Relaxed structures from a DFT study of the etch step (*O)HfF3 + HF(g) + H2O(g) → *OH + HfF4(g) + H2O(g) (HF breaking the last Hf-O back bond, with H2O as the proton's relay; once the site has reacted with 2 HF; Hf in place of the reacting Si atom; the site also has a dative bond to *OH) on α-cristobalite SiO2(101) with 4.9 single silanols per nm²

They can include metastable forms, forms that only their symmetry keeps from distorting, and reference structures, such as a clean host or a free molecule. Many lattices were held, and may come from another functional. Learned potentials proposed many of the starting structures, and made any amorphous part.

A slab (3 F, 17 H, 1 Hf, 63 O and 31 Si atoms), relaxed in r2SCAN+rVV10 with the first 40 atoms held:
115
Lattice="12.8567 0 0 -2.0524 12.6918 0 0 0 25" pbc="T T F"
H 7.08 2.814 6
H 3.353 5.987 6
H -0.375 9.16 6
H 8.755 12.333 6
H 1.73 0.184 6.474
H 10.859 3.357 6.474
H 7.132 6.53 6.474
H 3.405 9.703 6.474
O 5.86 1.102 7.332
O 2.133 4.275 7.332
O 11.262 7.448 7.332
O 7.535 10.621 7.332
Si 6.589 2.542 7.355
Si 2.862 5.715 7.355
Si -0.866 8.888 7.355
Si 8.264 12.061 7.355
Si 2.254 0.295 7.843
O 9.267 0.518 7.774
Si 11.383 3.467 7.843
O 5.539 3.691 7.774
Si 7.656 6.64 7.843
O 1.812 6.864 7.774
Si 3.929 9.813 7.843
O 10.941 10.037 7.774
O 0 2.816 7.898
O 9.129 5.989 7.898
O 5.402 9.162 7.898
O 1.675 12.335 7.898
Si 5.232 0.017 8.345
O 2.383 1.84 8.29
Si 1.505 3.19 8.345
O 11.512 5.013 8.29
Si 10.634 6.363 8.345
O 7.785 8.186 8.29
Si 6.907 9.536 8.345
O 4.058 11.358 8.29
O 7.806 2.577 8.414
O 4.078 5.75 8.414
O 0.351 8.923 8.414
O 9.481 12.096 8.414
Si 9.103 1.718 8.844
Si 10.777 11.236 8.846
O 10.408 2.667 8.872
Si 5.378 4.891 8.85
O 6.677 5.853 8.862
Si 1.65 8.063 8.857
O 2.953 9.026 8.863
O -0.773 12.187 8.865
O 5.279 0.611 9.84
O 1.575 3.881 9.802
O 10.667 7.048 9.803
O 6.896 10.179 9.835
O 5.221 4.269 10.329
O 10.515 10.657 10.324
O 8.917 1.1 10.35
O 1.483 7.484 10.353
H 5.316 11.927 10.939
O 0.261 2.186 11.226
Si 4.653 0.492 11.332
Si 0.968 3.64 11.273
O 9.203 5.469 11.251
Si 10.038 6.853 11.274
Si 6.368 9.969 11.344
O 5.503 8.623 11.45
O 1.9 11.729 11.473
O 3.58 1.686 11.557
O -0.094 4.803 11.621
O 9.054 8.078 11.632
O 5.416 11.308 11.678
Si 9.618 1.461 11.764
Si 5.768 4.499 11.839
O -0.238 10.155 11.794
Si -1.692 10.844 11.796
O 11.052 0.773 11.94
Si 2.016 7.686 11.876
O 9.724 3.037 12.017
O 7.246 3.872 12.037
O 5.889 6.078 12.145
O 3.486 7.046 12.056
O -1.484 12.411 12.135
Si 12.602 1.091 12.297
Si 8.771 4.326 12.31
O 2.144 9.251 12.256
O 5.859 0.677 12.372
O 2.128 3.692 12.399
O 11.232 6.824 12.357
Si 5.019 7.406 12.432
O 7.564 10.054 12.407
Si 1.21 10.572 12.385
Si 3.432 2.792 12.742
Si -0.324 5.951 12.749
O 4.741 3.741 12.829
O 0.975 6.908 12.842
Si 8.88 9.181 12.816
O 10.171 10.151 12.862
O 8.668 0.803 12.963
Hf 4.824 12.323 13.699
O -0.131 1.681 13.805
O 8.939 4.808 13.84
H 8.927 1.108 13.853
O 0.987 11.037 13.908
O 5.3 7.792 13.972
F 5.061 10.434 14.097
H 0.732 1.586 14.23
O 3.102 2.084 14.166
H 9.826 5.023 14.163
O -0.724 5.275 14.172
H 5.11 8.71 14.23
O 8.702 8.526 14.274
H 1.731 11.433 14.391
H 3.748 1.472 14.539
H -0.192 4.545 14.501
H 7.884 8.052 14.461
F 3.161 12.321 14.735
F 7.739 0.515 15.184

A slab (18 H, 63 O and 31 Si atoms), relaxed in r2SCAN+rVV10 with the first 40 atoms held:
112
Lattice="12.8567 0 0 -2.0524 12.6918 0 0 0 25" pbc="T T F"
H 7.08 2.814 6
H 3.353 5.987 6
H -0.375 9.16 6
H 8.755 12.333 6
H 1.73 0.184 6.474
H 10.859 3.357 6.474
H 7.132 6.53 6.474
H 3.405 9.703 6.474
O 5.86 1.102 7.332
O 2.133 4.275 7.332
O 11.262 7.448 7.332
O 7.535 10.621 7.332
Si 6.589 2.542 7.355
Si 2.862 5.715 7.355
Si -0.866 8.888 7.355
Si 8.264 12.061 7.355
Si 2.254 0.295 7.843
O 9.267 0.518 7.774
Si 11.383 3.467 7.843
O 5.539 3.691 7.774
Si 7.656 6.64 7.843
O 1.812 6.864 7.774
Si 3.929 9.813 7.843
O 10.941 10.037 7.774
O 0 2.816 7.898
O 9.129 5.989 7.898
O 5.402 9.162 7.898
O 1.675 12.335 7.898
Si 5.232 0.017 8.345
O 2.383 1.84 8.29
Si 1.505 3.19 8.345
O 11.512 5.013 8.29
Si 10.634 6.363 8.345
O 7.785 8.186 8.29
Si 6.907 9.536 8.345
O 4.058 11.358 8.29
O 7.806 2.577 8.414
O 4.078 5.75 8.414
O 0.351 8.923 8.414
O 9.481 12.096 8.414
Si 9.109 1.723 8.841
Si 10.777 11.237 8.848
O 10.408 2.679 8.866
Si 5.379 4.892 8.851
O 6.682 5.846 8.864
Si 1.651 8.067 8.854
O 2.955 9.019 8.866
O -0.774 12.189 8.866
O 5.267 0.629 9.845
O 1.52 3.847 9.817
O 10.662 7.017 9.818
O 6.917 10.152 9.833
O 8.947 1.148 10.348
O 5.197 4.292 10.339
O 10.538 10.658 10.334
O 1.447 7.504 10.355
O 0.064 2.19 11.24
O 9.109 5.431 11.215
Si 9.956 6.813 11.247
Si 4.53 0.477 11.274
Si 0.84 3.615 11.255
O 5.517 8.45 11.275
Si 6.22 9.912 11.277
O 1.709 11.743 11.327
O 3.428 1.671 11.437
O -0.194 4.817 11.568
O 8.971 8.046 11.567
O 5.093 11.017 11.6
Si 9.463 1.451 11.844
Si 5.65 4.487 11.883
Si 1.917 7.707 11.893
Si 11.05 10.866 11.854
O -0.348 10.207 12.028
H 5.419 11.847 11.975
O 7.134 3.886 12.14
O 3.383 7.082 12.123
O 10.886 0.798 12.209
O 9.582 3.026 12.159
O -1.653 12.435 12.211
Si 8.666 4.35 12.341
O 5.749 6.042 12.278
O 2.015 9.266 12.307
Si 12.461 1.134 12.385
O 1.986 3.654 12.398
O 11.101 6.786 12.392
Si 4.934 7.434 12.401
O 7.404 10.01 12.389
Si 1.174 10.641 12.376
O 5.513 0.658 12.544
H 6.452 0.885 12.491
Si 3.29 2.725 12.667
Si -0.424 5.929 12.726
Si 8.72 9.144 12.736
O 8.302 0.72 12.758
O 4.593 3.676 12.8
O 0.849 6.918 12.83
O 9.997 10.136 12.844
H 8.517 0.536 13.678
O 8.91 4.988 13.821
O 1.292 11.343 13.845
O -0.114 1.78 13.851
O 5.094 8.059 13.886
H 0.817 1.762 14.13
O 2.932 1.938 14.053
H 9.831 4.982 14.123
O -0.784 5.196 14.139
O 8.39 8.399 14.146
H 3.405 1.111 14.214
H 5.994 8.229 14.194
H -0.338 4.364 14.335
H 8.733 7.508 14.276
H 1.306 10.764 14.611

A slab (18 H, 63 O and 31 Si atoms), relaxed in r2SCAN+rVV10 with the first 40 atoms held:
112
Lattice="12.8567 0 0 -2.0524 12.6918 0 0 0 25" pbc="T T F"
H 7.08 2.814 6
H 3.353 5.987 6
H -0.375 9.16 6
H 8.755 12.333 6
H 1.73 0.184 6.474
H 10.859 3.357 6.474
H 7.132 6.53 6.474
H 3.405 9.703 6.474
O 5.86 1.102 7.332
O 2.133 4.275 7.332
O 11.262 7.448 7.332
O 7.535 10.621 7.332
Si 6.589 2.542 7.355
Si 2.862 5.715 7.355
Si -0.866 8.888 7.355
Si 8.264 12.061 7.355
Si 2.254 0.295 7.843
O 9.267 0.518 7.774
Si 11.383 3.467 7.843
O 5.539 3.691 7.774
Si 7.656 6.64 7.843
O 1.812 6.864 7.774
Si 3.929 9.813 7.843
O 10.941 10.037 7.774
O 0 2.816 7.898
O 9.129 5.989 7.898
O 5.402 9.162 7.898
O 1.675 12.335 7.898
Si 5.232 0.017 8.345
O 2.383 1.84 8.29
Si 1.505 3.19 8.345
O 11.512 5.013 8.29
Si 10.634 6.363 8.345
O 7.785 8.186 8.29
Si 6.907 9.536 8.345
O 4.058 11.358 8.29
O 7.806 2.577 8.414
O 4.078 5.75 8.414
O 0.351 8.923 8.414
O 9.481 12.096 8.414
Si 9.11 1.724 8.848
Si 5.375 4.892 8.849
Si 1.65 8.065 8.849
Si 10.777 11.238 8.845
O 10.409 2.681 8.863
O 6.681 5.844 8.866
O 2.953 9.022 8.866
O -0.773 12.189 8.868
O 5.268 0.626 9.842
O 1.507 3.832 9.826
O 10.696 7.001 9.822
O 6.924 10.132 9.851
O 5.155 4.304 10.336
O 1.448 7.486 10.341
O 10.539 10.652 10.332
O 8.951 1.17 10.355
O 9.141 5.404 11.212
O 1.696 11.698 11.248
Si 4.555 0.414 11.271
O 0.102 2.171 11.289
Si 0.866 3.6 11.288
Si 10.013 6.767 11.257
O 5.46 8.481 11.285
Si 6.268 9.882 11.31
O 3.563 1.658 11.534
O -0.16 4.796 11.64
O 9.023 8.002 11.565
O 5.285 11.1 11.731
Si 11.074 10.859 11.842
Si 9.452 1.436 11.874
Si 5.673 4.484 11.858
Si 1.941 7.685 11.869
O 7.148 3.839 12.021
O -0.333 10.168 12.003
O 10.884 0.752 12.148
O 3.395 7.023 12.084
H 5.788 11.878 12.062
O 9.593 3.01 12.212
O -1.633 12.418 12.214
Si 8.664 4.324 12.323
O 5.804 6.046 12.253
O 2.072 9.254 12.252
Si 1.189 10.602 12.323
Si 12.442 1.103 12.399
O 2.051 3.638 12.389
O 11.138 6.734 12.413
Si 4.931 7.407 12.385
O 7.436 9.849 12.439
O 5.623 0.414 12.509
H 3.971 12.226 12.614
Si 3.35 2.74 12.726
Si 8.812 9.079 12.747
O 8.37 0.696 12.844
H 7.459 1.04 12.81
O 4.65 3.699 12.835
Si -0.363 5.924 12.794
O 0.879 6.955 12.836
O 10.047 10.115 12.852
O 8.866 4.923 13.818
O 1.343 11.318 13.783
O -0.221 1.7 13.892
O 5.044 8.01 13.885
H 8.614 5.839 13.989
O 3.003 1.976 14.12
H 0.687 1.854 14.189
H 5.916 8.25 14.215
O 8.624 8.275 14.162
H 3.423 1.118 14.259
O -0.478 5.293 14.276
H 11.692 4.636 14.425
H 1.324 10.749 14.557
H 9.287 8.42 14.841
